Relaxed structures: Pmc21 AlInN2(010) [wurtzite (10-10)] on P63/mmc MoS2(0001)

1 cell of AlInN2(010) on 2 of MoS2(0001), with [100] along [11-20]; the film is strained by +2.4% and −3.4% in the plane and +0.6% along its normal. The learned potential PET-MAD placed the film on the substrate, for up to three pairs of terminations. DFT then relaxed up to 6 Å on each side of the interface, with the rest of the substrate held and the rest of the film rigid, and the same atoms of each slab alone.

The interface (8 Al, 8 In, 8 Mo, 16 N and 16 S atoms), relaxed in r2SCAN+rVV10:
56
Lattice="3.1748 0 0 0 5.4989 0 0 0 60.48" pbc="T T F"
S 1.586 0.918 7.612
S 3.174 3.667 7.612
Mo 3.173 1.833 9.168
Mo 1.585 4.583 9.168
S 1.585 0.918 10.723
S 3.173 3.668 10.723
S 0 1.833 13.773
S 1.587 4.582 13.773
Mo 1.587 0.916 15.329
Mo 0 3.666 15.329
S 0 1.833 16.884
S 1.587 4.582 16.884
S 1.587 0.916 19.974
S 0 3.666 19.974
Mo 0 1.833 21.53
Mo 1.587 4.582 21.53
S 1.587 0.916 23.086
S 0 3.666 23.086
S 0.012 1.837 26.123
S 1.6 4.568 26.158
Mo 1.6 0.931 27.68
Mo 0.013 3.64 27.71
S 1.6 4.594 29.247
S 0.013 1.812 29.258
N 1.605 1.991 31.881
In 1.605 4.062 31.954
Al 0.018 1.46 32.696
N 0.018 5.059 32.916
N 0.018 2.314 34.434
Al 0.018 4.199 34.629
N 1.606 4.767 35.497
In 1.606 1.46 35.556
In 1.606 4.196 37.576
N 1.605 2.006 37.652
Al 0.018 1.445 38.547
N 0.019 5.044 38.711
N 0.019 2.294 40.228
Al 0.019 4.194 40.392
N 1.606 4.755 41.288
In 1.606 1.447 41.364
In 1.606 4.196 43.375
N 1.605 2.006 43.451
Al 0.018 1.445 44.346
N 0.019 5.044 44.51
N 0.019 2.294 46.028
Al 0.019 4.194 46.191
N 1.606 4.755 47.087
In 1.606 1.447 47.163
N 1.607 2.02 49.234
In 1.607 4.215 49.181
Al 0.02 1.446 50.083
N 0.021 5.059 50.315
N 0.02 2.291 51.814
Al 0.022 4.183 52.068
In 1.607 1.223 52.694
N 1.608 4.697 52.886

The strained slab of Pmc21 AlInN2(010) [wurtzite (10-10)] alone (8 Al, 8 In and 16 N atoms), relaxed in r2SCAN+rVV10:
32
Lattice="3.1748 0 0 0 5.4989 0 0 0 34.56" pbc="T T F"
N 1.61 1.945 6.762
In 1.61 3.98 6.928
Al 0.023 1.431 7.572
N 0.022 5.034 7.829
N 0.022 2.298 9.335
Al 0.023 4.182 9.553
N 1.61 4.756 10.411
In 1.61 1.452 10.461
In 1.611 4.186 12.488
N 1.61 1.996 12.563
Al 0.022 1.435 13.459
N 0.024 5.034 13.622
N 0.024 2.284 15.14
Al 0.024 4.184 15.303
N 1.611 4.744 16.199
In 1.611 1.437 16.276
In 1.611 4.186 18.287
N 1.61 1.996 18.363
Al 0.022 1.435 19.258
N 0.024 5.034 19.422
N 0.024 2.284 20.939
Al 0.024 4.184 21.102
N 1.611 4.744 21.998
In 1.611 1.437 22.075
N 1.612 2.01 24.146
In 1.612 4.205 24.093
Al 0.025 1.436 24.994
N 0.025 5.049 25.227
N 0.025 2.281 26.726
Al 0.027 4.172 26.98
In 1.612 1.213 27.606
N 1.613 4.687 27.798
